Relaxed structures: P3121 GeO2(10-10) on R-3m Al4C3(0001)

2 cells of GeO2(10-10) on 6 of Al4C3(0001), with [0001] along [10-10]; the film is strained by +2.1% and +1.4% in the plane and −1.0% along its normal. The learned potential PET-MAD placed the film on the substrate, for up to three pairs of terminations. DFT then relaxed up to 6 Å on each side of the interface, with the rest of the substrate held and the rest of the film rigid, and the same atoms of each slab alone.

The interface (72 Al, 54 C, 30 Ge and 60 O atoms), relaxed in r2SCAN+rVV10:
216
Lattice="0 5.7685 0 -9.9913 0 0 0 0 57.6" pbc="T T F"
Al -6.662 1.918 6.719
Al -3.332 1.918 6.719
Al -0.002 1.918 6.719
Al -8.328 4.802 6.719
Al -4.997 4.802 6.719
Al -1.667 4.802 6.719
C -8.328 2.879 6.956
C -4.997 2.879 6.956
C -1.667 2.879 6.956
C -6.663 5.763 6.956
C -3.332 5.763 6.956
C -0.002 5.763 6.956
Al -8.324 2.881 8.897
Al -4.994 2.881 8.897
Al -1.663 2.881 8.897
Al -9.989 5.765 8.897
Al -6.659 5.765 8.897
Al -3.328 5.765 8.897
C -6.661 1.919 9.904
C -3.33 1.919 9.904
C 0 1.919 9.904
C -8.326 4.804 9.904
C -4.996 4.804 9.904
C -1.665 4.804 9.904
Al -8.325 0.957 10.885
Al -4.994 0.957 10.885
Al -1.664 0.957 10.885
Al -9.99 3.841 10.885
Al -6.66 3.841 10.885
Al -3.329 3.841 10.885
C -8.326 0.961 12.795
C -4.996 0.961 12.795
C -1.665 0.961 12.795
C -6.661 3.846 12.795
C -3.33 3.846 12.795
C 0 3.846 12.795
Al -6.661 1.923 13.132
Al -3.33 1.923 13.132
Al 0 1.923 13.132
Al -8.326 4.807 13.132
Al -4.996 4.807 13.132
Al -1.665 4.807 13.132
Al -8.326 0.961 14.951
Al -4.996 0.961 14.951
Al -1.665 0.961 14.951
Al -6.661 3.846 14.951
Al -3.33 3.846 14.951
Al 0 3.846 14.951
C -6.661 1.923 15.288
C -3.33 1.923 15.288
C 0 1.923 15.288
C -8.326 4.807 15.288
C -4.996 4.807 15.288
C -1.665 4.807 15.288
Al -6.661 1.923 17.2
Al -3.33 1.923 17.2
Al 0 1.923 17.2
Al -8.326 4.807 17.2
Al -4.996 4.807 17.2
Al -1.665 4.807 17.2
C -8.326 0.961 18.191
C -4.996 0.961 18.191
C -1.665 0.961 18.191
C -6.661 3.846 18.191
C -3.33 3.846 18.191
C 0 3.846 18.191
Al -6.661 0 19.182
Al -3.33 0 19.182
Al 0 0 19.182
Al -8.326 2.884 19.182
Al -4.996 2.884 19.182
Al -1.665 2.884 19.182
C -6.661 0 21.094
C -3.33 0 21.094
C 0 0 21.094
C -8.326 2.884 21.094
C -4.996 2.884 21.094
C -1.665 2.884 21.094
Al -8.326 0.961 21.431
Al -4.996 0.961 21.431
Al -1.665 0.961 21.431
Al -6.661 3.846 21.431
Al -3.33 3.846 21.431
Al 0 3.846 21.431
Al -6.661 0 23.25
Al -3.33 0 23.25
Al 0 0 23.25
Al -8.326 2.884 23.25
Al -4.996 2.884 23.25
Al -1.665 2.884 23.25
C -8.326 0.961 23.587
C -4.996 0.961 23.587
C -1.665 0.961 23.587
C -6.661 3.846 23.587
C -3.33 3.846 23.587
C 0 3.846 23.587
Al -8.289 0.9 25.519
Al -1.693 0.945 25.507
Al -5.027 0.986 25.496
Al -6.689 3.835 25.486
Al -9.977 3.878 25.516
Al -3.298 3.865 25.481
C -5.01 2.878 26.408
C -8.322 2.924 26.497
C -1.664 2.93 26.49
C -6.695 5.745 26.504
C -3.293 5.753 26.468
C -9.968 5.711 26.598
Al -9.955 1.918 27.41
Al -3.383 1.944 27.408
Al -5.001 4.769 27.419
Al -6.676 1.988 27.518
Al -8.236 4.766 27.642
Al -1.694 4.824 27.566
C -0.023 1.912 29.263
C -3.375 1.952 29.267
C -5.011 4.818 29.273
C -6.714 2.053 29.391
Al -1.699 2.737 29.565
Al -3.52 0.118 29.711
C -1.71 4.77 29.693
Al -6.459 0.199 29.794
Al -4.994 2.954 29.862
Al -0.006 0.133 29.97
Al -8.432 2.763 30.012
C -8.257 4.874 30.001
O -4.703 2.755 31.635
Ge -1.97 4.936 31.612
O -6.133 0.194 31.673
O -9.076 2.713 31.736
O -3.45 0.181 31.768
O -0.622 0.358 31.785
Ge -7.606 4.847 31.904
Ge -4.841 1.218 32.354
Ge -9.459 1.384 32.743
O -1.996 3.644 32.79
O -7.015 3.52 32.887
O -8.314 0.145 33.126
O -5.127 1.655 34.044
O -0.201 1.927 34.218
Ge -6.03 3.183 34.264
Ge -1.224 3.343 34.343
O -5.127 4.642 34.615
O -0.378 4.815 34.691
O -7.163 2.796 35.558
O -2.335 2.83 35.586
O -2.998 0.057 35.922
O -7.988 0.03 35.972
Ge -9.628 5.282 36.203
Ge -4.635 5.271 36.176
Ge -7.133 1.409 36.618
Ge -2.138 1.409 36.618
O -5.502 0.856 36.891
O -0.506 0.856 36.891
O -9.731 3.835 37.183
O -4.735 3.835 37.183
O -7.767 1.913 38.167
O -2.771 1.913 38.167
Ge -8.722 3.34 38.516
Ge -3.726 3.34 38.516
O -7.759 4.763 38.861
O -2.764 4.763 38.861
O -9.732 2.85 39.848
O -4.737 2.85 39.848
O -5.501 0.059 40.138
O -0.505 0.059 40.138
Ge -7.132 5.274 40.411
Ge -2.137 5.274 40.411
Ge -9.631 1.409 40.843
Ge -4.636 1.409 40.843
O -7.999 0.856 41.115
O -3.004 0.856 41.115
O -7.233 3.835 41.408
O -2.237 3.835 41.408
O -5.269 1.913 42.392
O -0.273 1.913 42.392
Ge -6.224 3.34 42.74
Ge -1.228 3.34 42.74
O -5.262 4.763 43.086
O -0.266 4.763 43.086
O -7.234 2.85 44.073
O -2.239 2.85 44.073
O -7.999 0.059 44.362
O -3.003 0.059 44.362
Ge -9.63 5.274 44.636
Ge -4.635 5.274 44.636
Ge -7.133 1.409 45.067
Ge -2.138 1.409 45.067
O -5.502 0.856 45.34
O -0.506 0.856 45.34
O -9.731 3.835 45.632
O -4.735 3.835 45.632
O -7.764 1.931 46.609
O -2.768 1.931 46.609
Ge -8.651 3.395 46.937
Ge -3.656 3.395 46.937
O -7.603 4.801 47.108
O -2.608 4.801 47.108
O -9.495 3.025 48.4
O -4.499 3.025 48.4
O -5.328 0.174 48.459
O -0.332 0.174 48.459
Ge -6.935 5.286 48.634
Ge -1.94 5.286 48.634
O -7.783 0.77 49.503
O -2.788 0.77 49.503
O -6.851 3.831 49.642
O -1.855 3.831 49.642
Ge -9.437 0.508 49.955
Ge -4.441 0.508 49.955
Ge -5.186 3.387 49.965
Ge -0.191 3.387 49.965
O -9.515 4.756 50.848
O -4.519 4.756 50.848
O -5.027 1.889 50.85
O -0.032 1.889 50.85

The strained slab of P3121 GeO2(10-10) alone (30 Ge and 60 O atoms), relaxed in r2SCAN+rVV10:
90
Lattice="0 5.7685 0 -9.9913 0 0 0 0 33.6" pbc="T T F"
O -6.57 2.513 6.902
O -6.661 5.359 7.008
O -9.233 3.342 7.139
O -0.935 0.763 7.331
Ge -7.54 3.884 7.457
O -3.895 0.798 7.678
Ge -2.432 0.152 8.033
Ge -6.675 1.098 7.961
Ge -9.754 1.894 8.053
O -8.364 0.973 8.511
O -2.346 4.35 8.811
O -7.568 3.971 9.2
O -5.855 1.663 9.463
O -0.615 2.216 9.546
Ge -1.465 3.607 10.148
Ge -6.334 3.228 10.166
O -5.164 4.503 10.482
O -0.373 4.896 10.546
O -2.348 2.861 11.473
O -7.232 2.885 11.615
O -3.064 0.08 11.731
O -8.013 0.046 11.776
Ge -4.688 5.228 12.015
Ge -9.637 5.267 12.073
Ge -7.163 1.394 12.482
Ge -2.167 1.394 12.482
O -5.531 0.84 12.755
O -0.535 0.84 12.755
O -9.76 3.819 13.047
O -4.764 3.819 13.047
O -7.796 1.898 14.031
O -2.8 1.898 14.031
Ge -8.751 3.325 14.38
Ge -3.755 3.325 14.38
O -7.789 4.748 14.725
O -2.793 4.748 14.725
O -9.762 2.834 15.712
O -4.766 2.834 15.712
O -5.53 0.044 16.002
O -0.535 0.044 16.002
Ge -7.162 5.259 16.275
Ge -2.166 5.259 16.275
Ge -9.661 1.394 16.707
Ge -4.665 1.394 16.707
O -8.029 0.84 16.979
O -3.033 0.84 16.979
O -7.262 3.819 17.272
O -2.266 3.819 17.272
O -5.298 1.898 18.256
O -0.302 1.898 18.256
Ge -6.253 3.325 18.604
Ge -1.258 3.325 18.604
O -5.291 4.748 18.95
O -0.295 4.748 18.95
O -7.264 2.834 19.937
O -2.268 2.834 19.937
O -8.028 0.044 20.227
O -3.033 0.044 20.227
Ge -9.659 5.259 20.5
Ge -4.664 5.259 20.5
Ge -7.163 1.394 20.931
Ge -2.167 1.394 20.931
O -5.531 0.84 21.204
O -0.535 0.84 21.204
O -9.76 3.819 21.496
O -4.764 3.819 21.496
O -7.793 1.916 22.473
O -2.798 1.916 22.473
Ge -8.681 3.379 22.801
Ge -3.685 3.379 22.801
O -7.633 4.785 22.972
O -2.637 4.785 22.972
O -5.357 0.158 24.324
O -0.362 0.158 24.324
O -9.524 3.01 24.264
O -4.529 3.01 24.264
Ge -6.965 5.271 24.498
Ge -1.969 5.271 24.498
O -7.813 0.754 25.367
O -2.817 0.754 25.367
O -6.88 3.816 25.506
O -1.884 3.816 25.506
Ge -9.466 0.493 25.819
Ge -4.471 0.493 25.819
Ge -5.216 3.372 25.829
Ge -0.22 3.372 25.829
O -5.057 1.874 26.714
O -0.061 1.874 26.714
O -9.544 4.741 26.712
O -4.549 4.741 26.712

The interface (72 Al, 54 C, 30 Ge and 60 O atoms), relaxed in r2SCAN+rVV10:
216
Lattice="0 5.7685 0 -9.9913 0 0 0 0 60.48" pbc="T T F"
Al -6.662 1.918 7.824
Al -3.332 1.918 7.824
Al -0.002 1.918 7.824
Al -8.328 4.802 7.824
Al -4.997 4.802 7.824
Al -1.667 4.802 7.824
C -8.328 2.879 8.061
C -4.997 2.879 8.061
C -1.667 2.879 8.061
C -6.663 5.763 8.061
C -3.332 5.763 8.061
C -0.002 5.763 8.061
Al -8.324 2.881 10.002
Al -4.994 2.881 10.002
Al -1.663 2.881 10.002
Al -9.989 5.765 10.002
Al -6.659 5.765 10.002
Al -3.328 5.765 10.002
C -6.661 1.919 11.009
C -3.33 1.919 11.009
C 0 1.919 11.009
C -8.326 4.804 11.009
C -4.996 4.804 11.009
C -1.665 4.804 11.009
Al -8.325 0.957 11.991
Al -4.994 0.957 11.991
Al -1.664 0.957 11.991
Al -9.99 3.841 11.991
Al -6.66 3.841 11.991
Al -3.329 3.841 11.991
C -8.326 0.961 13.9
C -4.996 0.961 13.9
C -1.665 0.961 13.9
C -6.661 3.846 13.9
C -3.33 3.846 13.9
C 0 3.846 13.9
Al -6.661 1.923 14.237
Al -3.33 1.923 14.237
Al 0 1.923 14.237
Al -8.326 4.807 14.237
Al -4.996 4.807 14.237
Al -1.665 4.807 14.237
Al -8.326 0.961 16.056
Al -4.996 0.961 16.056
Al -1.665 0.961 16.056
Al -6.661 3.846 16.056
Al -3.33 3.846 16.056
Al 0 3.846 16.056
C -6.661 1.923 16.393
C -3.33 1.923 16.393
C 0 1.923 16.393
C -8.326 4.807 16.393
C -4.996 4.807 16.393
C -1.665 4.807 16.393
Al -6.661 1.923 18.305
Al -3.33 1.923 18.305
Al 0 1.923 18.305
Al -8.326 4.807 18.305
Al -4.996 4.807 18.305
Al -1.665 4.807 18.305
C -8.326 0.961 19.296
C -4.996 0.961 19.296
C -1.665 0.961 19.296
C -6.661 3.846 19.296
C -3.33 3.846 19.296
C 0 3.846 19.296
Al -6.661 0 20.287
Al -3.33 0 20.287
Al 0 0 20.287
Al -8.326 2.884 20.287
Al -4.996 2.884 20.287
Al -1.665 2.884 20.287
C -6.661 0 22.199
C -3.33 0 22.199
C 0 0 22.199
C -8.326 2.884 22.199
C -4.996 2.884 22.199
C -1.665 2.884 22.199
Al -8.326 0.961 22.537
Al -4.996 0.961 22.537
Al -1.665 0.961 22.537
Al -6.661 3.846 22.537
Al -3.33 3.846 22.537
Al 0 3.846 22.537
Al -6.661 0 24.355
Al -3.33 0 24.355
Al 0 0 24.355
Al -8.326 2.884 24.355
Al -4.996 2.884 24.355
Al -1.665 2.884 24.355
C -8.326 0.961 24.692
C -4.996 0.961 24.692
C -1.665 0.961 24.692
C -6.661 3.846 24.692
C -3.33 3.846 24.692
C 0 3.846 24.692
Al -1.676 0.895 26.619
Al -8.3 0.993 26.594
Al -4.995 0.954 26.623
Al -6.648 3.868 26.589
Al -3.305 3.857 26.623
Al -0.065 3.864 26.589
C -8.317 2.892 27.517
C -6.642 0.005 27.602
C -4.983 2.91 27.598
C -1.669 2.916 27.606
C -0.05 5.746 27.579
C -3.323 5.737 27.694
Al -0.005 1.922 28.502
Al -6.641 1.991 28.547
Al -8.403 4.785 28.497
Al -3.293 1.938 28.605
Al -4.994 4.777 28.642
Al -1.647 4.804 28.793
C -9.938 1.959 30.356
C -8.383 4.791 30.378
Al -6.833 0.066 30.535
C -6.659 1.948 30.453
C -3.276 1.98 30.493
C -5.102 4.797 30.617
Al -8.317 2.909 30.687
C -1.708 4.817 30.855
Al -9.788 0.178 30.99
Al -1.568 2.74 30.961
Al -4.979 2.755 30.955
Al -3.419 0.166 31.085
Ge -5.349 4.932 32.554
Ge -1.193 4.755 32.735
O -9.899 0.149 32.805
O -4.123 0.344 32.801
O -5.065 3.152 32.844
O -0.729 3 32.91
O -6.906 5.303 33.306
O -8.139 2.034 33.992
O -2.232 4.949 34.125
Ge -9.81 2.434 34.344
O -2.929 2.093 34.405
Ge -4.607 2.502 34.438
Ge -7.217 0.675 34.622
Ge -2.172 0.658 35.05
O -5.652 1.301 35.117
O -0.542 1.204 35.346
O -9.831 3.935 35.267
O -4.822 4.019 35.319
O -7.833 5.758 36.103
O -2.881 0.146 36.545
Ge -8.869 4.437 36.627
Ge -3.842 4.46 36.699
O -7.912 3.021 37.021
O -2.904 3.026 37.026
O -9.87 4.933 37.999
O -4.875 4.933 37.999
O -5.639 1.955 38.288
O -0.643 1.955 38.288
Ge -7.27 2.508 38.562
Ge -2.275 2.508 38.562
Ge -9.769 0.605 38.993
Ge -4.774 0.605 38.993
O -8.137 1.158 39.266
O -3.142 1.158 39.266
O -7.371 3.948 39.558
O -2.375 3.948 39.558
O -5.407 0.101 40.542
O -0.411 0.101 40.542
Ge -6.362 4.442 40.891
Ge -1.366 4.442 40.891
O -5.4 3.019 41.236
O -0.404 3.019 41.236
O -7.373 4.933 42.223
O -2.377 4.933 42.223
O -8.137 1.955 42.513
O -3.141 1.955 42.513
Ge -9.768 2.508 42.786
Ge -4.773 2.508 42.786
Ge -7.271 0.605 43.218
Ge -2.276 0.605 43.218
O -5.64 1.158 43.49
O -0.644 1.158 43.49
O -9.869 3.948 43.783
O -4.873 3.948 43.783
O -7.905 0.101 44.767
O -2.909 0.101 44.767
Ge -8.86 4.442 45.115
Ge -3.864 4.442 45.115
O -7.898 3.019 45.461
O -2.902 3.019 45.461
O -9.87 4.933 46.448
O -4.875 4.933 46.448
O -5.639 1.955 46.737
O -0.643 1.955 46.737
Ge -7.27 2.508 47.011
Ge -2.275 2.508 47.011
Ge -9.771 0.612 47.427
Ge -4.776 0.612 47.427
O -8.133 1.136 47.673
O -3.137 1.136 47.673
O -7.239 3.783 48.209
O -2.243 3.783 48.209
O -5.503 0.157 48.941
O -0.507 0.157 48.941
Ge -6.527 3.624 49.794
Ge -1.532 3.624 49.794
O -9.87 3.082 49.89
O -4.875 3.082 49.89
Ge -6.171 0.642 50.496
Ge -1.176 0.642 50.496
O -7.316 2.083 50.51
O -2.321 2.083 50.51
O -7.037 4.931 50.824
O -2.042 4.931 50.824
Ge -9.084 2.52 51.452
Ge -4.088 2.52 51.452
O -9.874 0.947 51.607
O -4.878 0.947 51.607
O -8.745 3.541 52.657
O -3.75 3.541 52.657

The strained slab of P3121 GeO2(10-10) alone (30 Ge and 60 O atoms), relaxed in r2SCAN+rVV10:
90
Lattice="0 5.7685 0 -9.9913 0 0 0 0 33.6" pbc="T T F"
O -9.68 0.118 6.862
O -4.682 0.117 6.861
O -5.187 3.018 6.862
O -0.195 3.019 6.863
Ge -5.343 4.515 7.748
Ge -0.348 4.516 7.749
Ge -9.595 1.638 7.757
Ge -4.598 1.637 7.755
O -7.005 4.958 8.083
O -2.01 4.958 8.087
O -7.937 1.895 8.201
O -2.941 1.895 8.202
Ge -7.09 0.651 9.082
Ge -2.095 0.652 9.085
O -5.483 1.31 9.253
O -0.486 1.309 9.256
O -9.637 4.157 9.307
O -4.644 4.16 9.308
O -7.76 0.169 10.608
O -2.764 0.17 10.611
Ge -8.804 4.526 10.776
Ge -3.808 4.527 10.777
O -7.913 3.065 11.103
O -2.918 3.066 11.104
O -9.887 4.96 12.081
O -4.891 4.96 12.081
O -5.656 1.982 12.371
O -0.66 1.982 12.371
Ge -7.287 2.536 12.644
Ge -2.291 2.536 12.644
Ge -9.786 0.632 13.075
Ge -4.79 0.632 13.075
O -8.154 1.185 13.348
O -3.158 1.185 13.348
O -7.387 3.975 13.64
O -2.392 3.975 13.64
O -5.423 0.128 14.624
O -0.428 0.128 14.624
Ge -6.379 4.469 14.973
Ge -1.383 4.469 14.973
O -5.416 3.046 15.318
O -0.421 3.046 15.318
O -7.389 4.96 16.305
O -2.393 4.96 16.305
O -8.154 1.982 16.595
O -3.158 1.982 16.595
Ge -9.785 2.536 16.869
Ge -4.789 2.536 16.869
Ge -7.288 0.632 17.3
Ge -2.292 0.632 17.3
O -5.656 1.185 17.572
O -0.661 1.185 17.572
O -9.885 3.975 17.865
O -4.89 3.975 17.865
O -7.921 0.128 18.849
O -2.926 0.128 18.849
Ge -8.876 4.469 19.197
Ge -3.881 4.469 19.197
O -7.914 3.046 19.543
O -2.918 3.046 19.543
O -9.887 4.96 20.53
O -4.891 4.96 20.53
O -5.656 1.982 20.82
O -0.66 1.982 20.82
Ge -7.287 2.536 21.093
Ge -2.291 2.536 21.093
Ge -9.788 0.639 21.509
Ge -4.792 0.639 21.509
O -8.149 1.163 21.756
O -3.154 1.163 21.756
O -7.256 3.81 22.292
O -2.26 3.81 22.292
O -5.519 0.184 23.023
O -0.524 0.184 23.023
Ge -6.544 3.652 23.876
Ge -1.548 3.652 23.876
O -9.887 3.109 23.973
O -4.891 3.109 23.973
Ge -6.188 0.669 24.578
Ge -1.192 0.669 24.578
O -7.333 2.11 24.592
O -2.337 2.11 24.592
O -7.054 4.959 24.906
O -2.058 4.959 24.906
Ge -9.101 2.547 25.534
Ge -4.105 2.547 25.534
O -9.89 0.974 25.69
O -4.895 0.974 25.69
O -8.762 3.568 26.739
O -3.766 3.568 26.739
